Relaxed structures from a DFT study of HCOOH adsorbed on Si(111), with one H on each top Si atom

They can include metastable forms and reference structures, such as a clean host or a free molecule. Learned potentials proposed many of the starting structures, and made any amorphous part.

A slab (CH20O2Si54), relaxed in r2SCAN+rVV10 with the first 27 atoms held:
77
Lattice="11.531 0 0 -5.7655 9.9862 0 0 0 27" pbc="T T F"
H 1.922 1.11 5
H 5.766 1.11 5
H 9.609 1.11 5
H 0 4.438 5
H 3.844 4.438 5
H 7.687 4.438 5
H -1.922 7.767 5
H 1.922 7.767 5
H 5.766 7.767 5
Si 1.922 1.11 6.496
Si 5.766 1.11 6.496
Si 9.609 1.11 6.496
Si 0 4.438 6.496
Si 3.844 4.438 6.496
Si 7.687 4.438 6.496
Si -1.922 7.767 6.496
Si 1.922 7.767 6.496
Si 5.766 7.767 6.496
Si 0 0 7.28
Si 3.844 0 7.28
Si 7.687 0 7.28
Si -1.922 3.329 7.28
Si 1.922 3.329 7.28
Si 5.766 3.329 7.28
Si -3.844 6.657 7.28
Si 0 6.657 7.28
Si 3.844 6.657 7.28
Si -1.921 3.328 9.629
Si 1.921 3.33 9.629
Si 5.767 3.329 9.629
Si -3.843 6.656 9.629
Si 0.003 6.655 9.63
Si 3.842 6.658 9.632
Si -1.919 9.984 9.622
Si 1.924 9.984 9.63
Si 5.763 9.985 9.629
Si 0.001 2.218 10.416
Si 3.844 2.216 10.404
Si 7.689 2.218 10.416
Si -1.92 5.547 10.416
Si 1.923 5.547 10.427
Si 5.765 5.548 10.419
Si -3.841 8.877 10.404
Si 0.001 8.876 10.411
Si 3.845 8.875 10.427
Si 3.846 2.212 12.749
Si -3.838 8.877 12.75
Si 0.001 2.218 12.767
Si 7.688 2.213 12.768
Si -1.917 5.549 12.768
Si 5.762 5.549 12.774
Si 1.922 5.551 12.783
Si 0.005 8.873 12.759
Si 3.84 8.873 12.784
Si 1.926 1.106 13.52
Si 5.764 1.104 13.523
Si 9.613 1.109 13.535
Si 0.001 4.434 13.535
Si 3.841 4.421 13.525
Si 7.691 4.435 13.519
Si -1.919 7.77 13.523
Si 5.778 7.775 13.527
Si 1.917 7.769 13.551
H 1.934 1.102 15.015
H 5.757 1.108 15.019
H 9.612 1.118 15.03
H -0.007 4.431 15.03
H 3.846 4.362 15.017
H 7.692 4.435 15.019
H -1.926 7.774 15.019
H 1.879 7.791 15.04
H 5.832 7.799 15.019
H 5.828 5.511 16.019
O 3.844 6.636 16.526
O 5.755 5.527 16.988
C 4.624 6.167 17.308
H 4.516 6.199 18.401

A slab (CH20O2Si54), relaxed in r2SCAN+rVV10 with the first 27 atoms held:
77
Lattice="11.531 0 0 -5.7655 9.9862 0 0 0 27" pbc="T T F"
H 1.922 1.11 5
H 5.766 1.11 5
H 9.609 1.11 5
H 0 4.438 5
H 3.844 4.438 5
H 7.687 4.438 5
H -1.922 7.767 5
H 1.922 7.767 5
H 5.766 7.767 5
Si 1.922 1.11 6.496
Si 5.766 1.11 6.496
Si 9.609 1.11 6.496
Si 0 4.438 6.496
Si 3.844 4.438 6.496
Si 7.687 4.438 6.496
Si -1.922 7.767 6.496
Si 1.922 7.767 6.496
Si 5.766 7.767 6.496
Si 0 0 7.28
Si 3.844 0 7.28
Si 7.687 0 7.28
Si -1.922 3.329 7.28
Si 1.922 3.329 7.28
Si 5.766 3.329 7.28
Si -3.844 6.657 7.28
Si 0 6.657 7.28
Si 3.844 6.657 7.28
Si 0 0.001 9.629
Si 3.845 0.002 9.63
Si 7.687 0 9.629
Si -1.922 3.328 9.629
Si 1.925 3.33 9.632
Si 5.764 3.328 9.63
Si 0.003 6.657 9.63
Si 3.842 6.656 9.63
Si 7.686 6.656 9.623
Si 0.003 2.22 10.418
Si 3.844 2.219 10.427
Si 7.687 2.219 10.416
Si -1.923 5.549 10.405
Si 1.923 5.547 10.427
Si 5.766 5.548 10.411
Si -3.842 8.874 10.405
Si 0.001 8.876 10.416
Si 3.844 8.876 10.416
Si 0.005 2.222 12.772
Si 3.846 2.224 12.783
Si 7.685 2.222 12.768
Si -1.926 5.55 12.751
Si 1.928 5.546 12.783
Si 5.763 5.546 12.759
Si -3.843 8.871 12.751
Si 0.001 8.876 12.767
Si 3.846 8.872 12.768
Si 1.927 1.096 13.525
Si 5.768 1.107 13.535
Si 9.61 1.108 13.52
Si -0.008 4.448 13.526
Si 7.688 4.443 13.524
Si -1.923 7.765 13.521
Si 1.922 7.768 13.535
Si 5.771 7.763 13.523
Si 3.852 4.442 13.55
H 1.921 1.042 15.018
H 5.775 1.103 15.03
H 9.611 1.108 15.02
H 7.695 4.447 15.019
H -0.059 4.471 15.018
H 3.89 4.464 15.039
H -1.93 7.761 15.016
H 1.923 7.777 15.03
H 5.777 7.767 15.019
H -0.011 2.18 16.035
O 1.939 3.352 16.551
O 0.026 2.244 17.005
C 1.138 2.913 17.33
H 1.209 3.003 18.422

A slab (CH20O2Si54), relaxed in r2SCAN+rVV10 with the first 27 atoms held:
77
Lattice="11.531 0 0 -5.7655 9.9862 0 0 0 27" pbc="T T F"
H 1.922 1.11 5
H 5.766 1.11 5
H 9.609 1.11 5
H 0 4.438 5
H 3.844 4.438 5
H 7.687 4.438 5
H -1.922 7.767 5
H 1.922 7.767 5
H 5.766 7.767 5
Si 1.922 1.11 6.496
Si 5.766 1.11 6.496
Si 9.609 1.11 6.496
Si 0 4.438 6.496
Si 3.844 4.438 6.496
Si 7.687 4.438 6.496
Si -1.922 7.767 6.496
Si 1.922 7.767 6.496
Si 5.766 7.767 6.496
Si 0 0 7.28
Si 3.844 0 7.28
Si 7.687 0 7.28
Si -1.922 3.329 7.28
Si 1.922 3.329 7.28
Si 5.766 3.329 7.28
Si -3.844 6.657 7.28
Si 0 6.657 7.28
Si 3.844 6.657 7.28
Si 3.843 0 9.628
Si 7.688 0 9.628
Si -1.922 3.328 9.628
Si 1.923 3.332 9.631
Si 5.766 3.329 9.629
Si 0.004 6.656 9.631
Si 3.843 6.655 9.631
Si 7.686 6.658 9.628
Si -5.764 9.985 9.627
Si 0.002 2.218 10.41
Si 3.845 2.218 10.415
Si 7.688 2.219 10.416
Si -1.922 5.548 10.409
Si 1.923 5.548 10.432
Si 5.766 5.547 10.417
Si -3.842 8.876 10.416
Si 0 8.877 10.413
Si 3.845 8.876 10.412
Si 0.002 2.208 12.76
Si 3.846 2.221 12.766
Si 7.687 2.218 12.767
Si -1.927 5.55 12.759
Si 1.933 5.548 12.793
Si 5.764 5.546 12.767
Si -3.845 8.876 12.768
Si 0.001 8.877 12.762
Si 3.848 8.876 12.762
Si 1.927 1.109 13.53
Si 5.765 1.108 13.529
Si 9.609 1.107 13.527
Si -0.005 4.431 13.504
Si 3.854 4.431 13.55
Si 7.687 4.437 13.528
Si -1.92 7.768 13.527
Si 1.924 7.777 13.529
Si 5.766 7.764 13.531
H 1.922 1.111 15.025
H 5.766 1.105 15.024
H 9.614 1.107 15.023
H -0.038 4.391 15.005
H 3.876 4.417 15.04
H 7.696 4.44 15.024
H -1.916 7.76 15.023
H 1.928 7.817 15.022
H 5.763 7.767 15.027
H -0.041 5.8 16.211
O 2.177 5.586 16.855
O 0.077 6.4 16.971
C 1.351 6.29 17.366
H 1.528 6.945 18.231

A slab (CH20O2Si54), relaxed in r2SCAN+rVV10 with the first 27 atoms held:
77
Lattice="11.531 0 0 -5.7655 9.9862 0 0 0 27" pbc="T T F"
H 1.922 1.11 5
H 5.766 1.11 5
H 9.609 1.11 5
H 0 4.438 5
H 3.844 4.438 5
H 7.687 4.438 5
H -1.922 7.767 5
H 1.922 7.767 5
H 5.766 7.767 5
Si 1.922 1.11 6.496
Si 5.766 1.11 6.496
Si 9.609 1.11 6.496
Si 0 4.438 6.496
Si 3.844 4.438 6.496
Si 7.687 4.438 6.496
Si -1.922 7.767 6.496
Si 1.922 7.767 6.496
Si 5.766 7.767 6.496
Si 0 0 7.28
Si 3.844 0 7.28
Si 7.687 0 7.28
Si -1.922 3.329 7.28
Si 1.922 3.329 7.28
Si 5.766 3.329 7.28
Si -3.844 6.657 7.28
Si 0 6.657 7.28
Si 3.844 6.657 7.28
Si 0.002 -0.001 9.628
Si 3.843 0.001 9.628
Si 7.688 0.001 9.628
Si -1.921 3.328 9.628
Si 1.923 3.33 9.631
Si 5.766 3.329 9.629
Si -3.844 6.657 9.628
Si 0.003 6.654 9.631
Si 3.842 6.654 9.631
Si 0.002 2.218 10.413
Si 3.845 2.219 10.416
Si 7.688 2.219 10.416
Si -1.922 5.548 10.413
Si 1.923 5.546 10.432
Si 5.767 5.547 10.415
Si -3.842 8.875 10.417
Si 0 8.876 10.409
Si 3.846 8.876 10.411
Si 0.003 2.216 12.763
Si 3.845 2.221 12.767
Si 7.689 2.219 12.767
Si -1.922 5.546 12.762
Si 1.928 5.538 12.793
Si 5.765 5.545 12.765
Si -3.843 8.878 12.769
Si -0.004 8.88 12.758
Si 3.854 8.88 12.761
Si 1.925 1.11 13.531
Si 5.766 1.109 13.527
Si 9.612 1.11 13.527
Si -0.007 4.431 13.53
Si 3.856 4.432 13.549
Si 7.689 4.439 13.528
Si -1.92 7.764 13.526
Si 1.925 7.774 13.505
Si 5.769 7.762 13.531
H 1.922 1.111 15.027
H 5.768 1.101 15.023
H 9.614 1.106 15.023
H -0.039 4.411 15.023
H 3.882 4.418 15.039
H 7.692 4.44 15.024
H -1.91 7.764 15.022
H 1.939 7.82 15.006
H 5.764 7.765 15.026
H 0.711 7.085 16.217
O 2.034 5.286 16.845
O 0.284 6.701 17.005
C 1.035 5.663 17.393
H 0.597 5.204 18.291
